Relaxed structures from a DFT study of the aqueous equilibrium [Ga(NO3)(H2O)5]²⁺ ⇌ [Ga(NO3)(OH)(H2O)4]⁺ + H⁺; ligand, in any protonation state: nitrate

They can include metastable forms and fragments. Learned potentials proposed many of the starting structures.

A dissolved species (1 Ga, 10 H, 1 N and 8 O atoms, charge +2, singlet), relaxed in B3LYP-D4 in a continuum of water:
20
pbc="F F F"
Ga -0.131 0.168 -0.166
O 1.855 0.024 -0.185
N 2.591 -0.903 0.353
O 3.775 -0.654 0.513
O 2.08 -1.986 0.661
O -0.16 0.076 1.84
O -2.108 0.513 -0.178
O -0.096 0.312 -2.159
O -0.396 -1.79 -0.328
O 0.173 2.141 -0.084
H -2.597 0.239 -0.975
H 0.973 2.447 0.381
H -0.347 1.169 -2.549
H -0.507 0.855 2.31
H -1.183 -2.16 0.111
H -0.57 2.684 0.236
H 0.402 -2.236 0.046
H -2.612 0.189 0.591
H -0.565 -0.379 -2.659
H -0.576 -0.708 2.242

A dissolved species with 12 outer waters (1 Ga, 34 H, 1 N and 20 O atoms, charge +2, singlet), relaxed in B3LYP-D4 in a continuum of water:
56
pbc="F F F"
Ga 1.133 -0.209 -0.305
O 3.086 -0.875 -0.247
N 3.544 -1.907 0.372
O 4.734 -1.918 0.669
O 2.786 -2.856 0.63
O 0.923 -0.569 1.648
O -0.719 0.453 -0.456
O 1.453 0.193 -2.231
O 0.609 -2.099 -0.756
O 1.928 1.54 0.125
H -1.189 0.135 -1.28
H 2.589 1.522 0.888
H 0.847 0.889 -2.61
H 0.589 0.254 2.107
H -0.329 -2.414 -0.579
H 1.284 2.282 0.325
H 1.228 -2.687 -0.266
H -1.332 0.315 0.32
H 1.364 -0.604 -2.828
H 0.258 -1.279 1.87
O -1.288 3.814 -1.446
H -0.993 3.144 -2.107
H -2.233 3.642 -1.317
O 1.187 -2.103 -3.549
H 0.444 -2.172 -4.169
H 0.858 -2.476 -2.708
O -1.79 -3.064 -0.265
H -2.58 -2.571 -0.597
H -1.894 -3.98 -0.565
O 3.618 1.452 2.123
H 4.233 2.201 2.144
H 3.1 1.511 2.967
O -1.073 -2.256 2.222
H -1.101 -2.879 2.964
H -1.368 -2.744 1.417
O -3.896 -1.579 -1.224
H -4.638 -2.049 -1.637
H -4.3 -0.99 -0.565
O -2.291 0.117 1.684
H -3.257 0.138 1.613
H -2.047 -0.782 2.008
O 2.039 1.602 4.346
H 2.09 0.812 4.905
H 1.155 1.558 3.919
O -0.229 1.601 2.754
H -0.124 2.318 2.087
H -1.113 1.215 2.573
O -1.906 -0.382 -2.687
H -2.713 -0.79 -2.294
H -1.378 -1.124 -3.023
O -0.385 1.888 -3.234
H -1.092 1.207 -3.254
H -0.269 2.177 -4.153
O 0.214 3.455 0.748
H 0.617 4.311 0.958
H -0.383 3.612 -0.036

A dissolved species (1 Ga, 9 H, 1 N and 8 O atoms, charge +1, singlet), relaxed in B3LYP-D4 in a continuum of water:
19
pbc="F F F"
Ga -0.538 -0.169 0.076
O 1.188 0.822 -0.443
N 2.389 0.749 0.023
O 2.683 -0.136 0.841
O 3.203 1.571 -0.377
O -0.275 -1.088 -1.745
O -2.161 -0.976 0.43
O 0.489 -1.625 1.029
O -0.39 0.894 1.821
O -1.323 1.478 -0.862
H -0.757 -1.93 -1.826
H 0.643 -1.267 -2.014
H -2.912 -0.457 0.107
H 1.432 -1.33 1.084
H 0.483 -2.486 0.576
H -0.228 1.849 1.726
H -1.175 0.804 2.389
H -2.062 1.284 -1.465
H -0.688 2.013 -1.371

A dissolved species (1 Ga, 7 H, 1 N and 7 O atoms, charge +1, singlet), relaxed in B3LYP-D4 in a continuum of water:
16
pbc="F F F"
Ga -0.179 0.021 0.273
O 3.257 -1.38 0.657
N 2.145 -0.927 0.547
O 1.658 -0.54 -0.573
O 1.341 -0.785 1.525
O -1.421 0.271 1.591
O -0.726 -1.884 -0.186
O 0.706 1.845 0.464
O -0.891 0.605 -1.504
H -2.246 0.644 1.246
H -0.535 -2.216 -1.081
H -1.658 -2.094 0.003
H 1.18 2.206 -0.306
H 0.114 2.546 0.786
H -1.675 0.131 -1.836
H -1.07 1.557 -1.607

A dissolved species (1 Ga, 9 H, 1 N and 8 O atoms, charge +1, singlet), relaxed in B3LYP-D4 in a continuum of water:
19
pbc="F F F"
Ga -0.53 -0.102 0.018
O 1.155 1.06 -0.158
N 2.341 0.726 -0.546
O 3.278 1.42 -0.174
O 2.492 -0.259 -1.284
O -0.051 -0.933 -1.763
O -2.174 -0.922 0.217
O 0.667 -1.484 0.959
O -0.597 0.854 1.833
O -1.402 1.47 -0.941
H -0.347 -1.853 -1.875
H 0.932 -0.92 -1.859
H -2.098 -1.753 0.708
H 0.732 -2.346 0.512
H 0.417 -1.671 1.881
H -0.079 1.674 1.913
H -1.499 1.063 2.133
H -0.923 2.316 -0.921
H -2.312 1.662 -0.654

A dissolved species (1 Ga, 9 H, 1 N and 8 O atoms, charge +1, singlet), relaxed in B3LYP-D4 in a continuum of water:
19
pbc="F F F"
Ga -0.234 -0.388 -0.29
O -0.07 1.466 0.577
N 0.614 1.821 1.614
O 0.899 0.979 2.478
O 0.939 2.997 1.705
O 0.133 0.733 -1.97
O -0.569 -1.951 -1.217
O 1.813 -0.515 -0.12
O -0.426 -1.154 1.571
O -2.221 0.073 -0.302
H -0.053 1.686 -1.908
H -0.32 0.41 -2.767
H 0.251 -2.416 -1.436
H 2.281 -0.618 -0.967
H 2.14 -1.222 0.463
H 0.077 -0.578 2.196
H -0.091 -2.062 1.672
H -2.455 1.014 -0.229
H -2.708 -0.274 -1.07

A dissolved species (1 Ga, 9 H, 1 N and 8 O atoms, charge +1, singlet), relaxed in B3LYP-D4 in a continuum of water:
19
pbc="F F F"
Ga 0.402 0.014 -0.262
O -3.447 1.069 -1.355
N -2.59 0.509 -0.683
O -1.41 0.388 -1.183
O -2.83 0.052 0.449
O 0.48 -1.738 -1.328
O 0.04 1.631 0.965
O 2.126 -0.474 0.723
O 1.35 0.978 -1.516
O -0.552 -1.1 1.11
H 0.566 -2.557 -0.81
H 1.19 -1.756 -1.993
H 0.662 2.368 0.834
H 0.003 1.466 1.923
H 2.097 -0.496 1.696
H 2.887 0.085 0.486
H 0.767 1.383 -2.174
H -1.504 -0.814 1.091
H -0.24 -1.007 2.027

A dissolved species (1 Ga, 9 H, 1 N and 8 O atoms, charge +1, singlet), relaxed in B3LYP-D4 in a continuum of water:
19
pbc="F F F"
Ga 0.028 -0.401 0.012
O 1.496 0.376 -1.202
N 1.886 1.588 -1.387
O 2.963 1.766 -1.942
O 1.171 2.534 -1.011
O -1.012 1.304 -0.203
O -1.538 -0.994 1.217
O 0.919 0.475 1.641
O 1.041 -1.943 0.116
O -1.001 -0.993 -1.656
H -1.478 1.61 0.594
H 0.395 1.102 2.169
H -2.168 -1.602 0.79
H 0.553 -2.642 0.574
H -1.044 -1.956 -1.786
H -1.905 -0.651 -1.774
H 1.321 -0.153 2.266
H -0.363 2.009 -0.465
H -1.266 -1.429 2.045

A dissolved species (1 Ga, 9 H, 1 N and 8 O atoms, charge +1, singlet), relaxed in B3LYP-D4 in a continuum of water:
19
pbc="F F F"
Ga 0.056 -0.421 -0.075
O -1.734 0.031 0.85
N -2.38 1.135 0.961
O -1.864 2.2 0.574
O -3.501 1.1 1.453
O 0.897 -0.53 1.801
O -0.821 0.033 -1.875
O 0.573 1.517 -0.12
O -0.488 -2.185 -0.06
O 1.857 -0.771 -1.001
H -0.238 2.03 0.142
H 1.055 -1.447 2.086
H 1.729 -0.048 1.955
H -1.083 -0.753 -2.386
H -0.318 0.604 -2.481
H 1.299 1.797 0.465
H 0.114 -2.747 -0.569
H 2.368 -1.518 -0.641
H 2.479 -0.026 -1.077

A dissolved species with 12 outer waters (1 Ga, 33 H, 1 N and 20 O atoms, charge +1, singlet), relaxed in B3LYP-D4 in a continuum of water:
55
pbc="F F F"
Ga 0.132 -0.105 -0.11
O 1.721 1.192 -0.556
N 2.897 0.887 -0.962
O 3.566 1.777 -1.51
O 3.339 -0.248 -0.794
O 0.637 -1.101 -1.78
O -1.449 -1.102 0.305
O 1.324 -1.284 0.992
O -0.073 1.112 1.515
O -0.904 1.166 -1.25
H -0.127 -1.275 -2.411
H 1.087 -1.964 -1.592
H -1.215 -1.963 0.68
H 1.666 -2.061 0.484
H 0.9 -1.636 1.842
H 0.146 2.09 1.374
H -1.021 1.079 1.812
H -0.56 2.096 -1.359
H -1.876 1.26 -1.019
O 0.494 3.641 1.157
H 0.238 3.797 0.214
H -0.075 4.223 1.682
O -3.33 -1.257 -1.536
H -2.638 -1.29 -0.808
H -3.943 -1.987 -1.363
O -0.122 3.707 -1.49
H -0.786 4.299 -1.874
H 0.721 3.858 -1.999
O 0.969 0.482 4.08
H 0.666 0.787 3.197
H 0.409 0.957 4.713
O -1.387 -1.47 -3.433
H -2.179 -1.464 -2.836
H -1.389 -2.342 -3.856
O -3.495 1.376 -0.666
H -3.448 1.248 0.304
H -3.705 0.479 -1.011
O 0.333 -2.077 3.27
H -0.643 -2.211 3.252
H 0.48 -1.223 3.737
O -2.687 0.589 1.923
H -2.36 -0.204 1.411
H -3.042 0.249 2.758
O 4.457 -2.646 -1.942
H 4.393 -1.702 -1.71
H 5.258 -2.959 -1.492
O -2.411 -2.497 3.239
H -2.63 -3.426 3.413
H -2.791 -2.315 2.365
O 2.039 -3.184 -0.819
H 1.775 -4.116 -0.813
H 2.951 -3.14 -1.203
O 2.241 3.934 -2.738
H 2.718 4.747 -2.511
H 2.729 3.216 -2.279
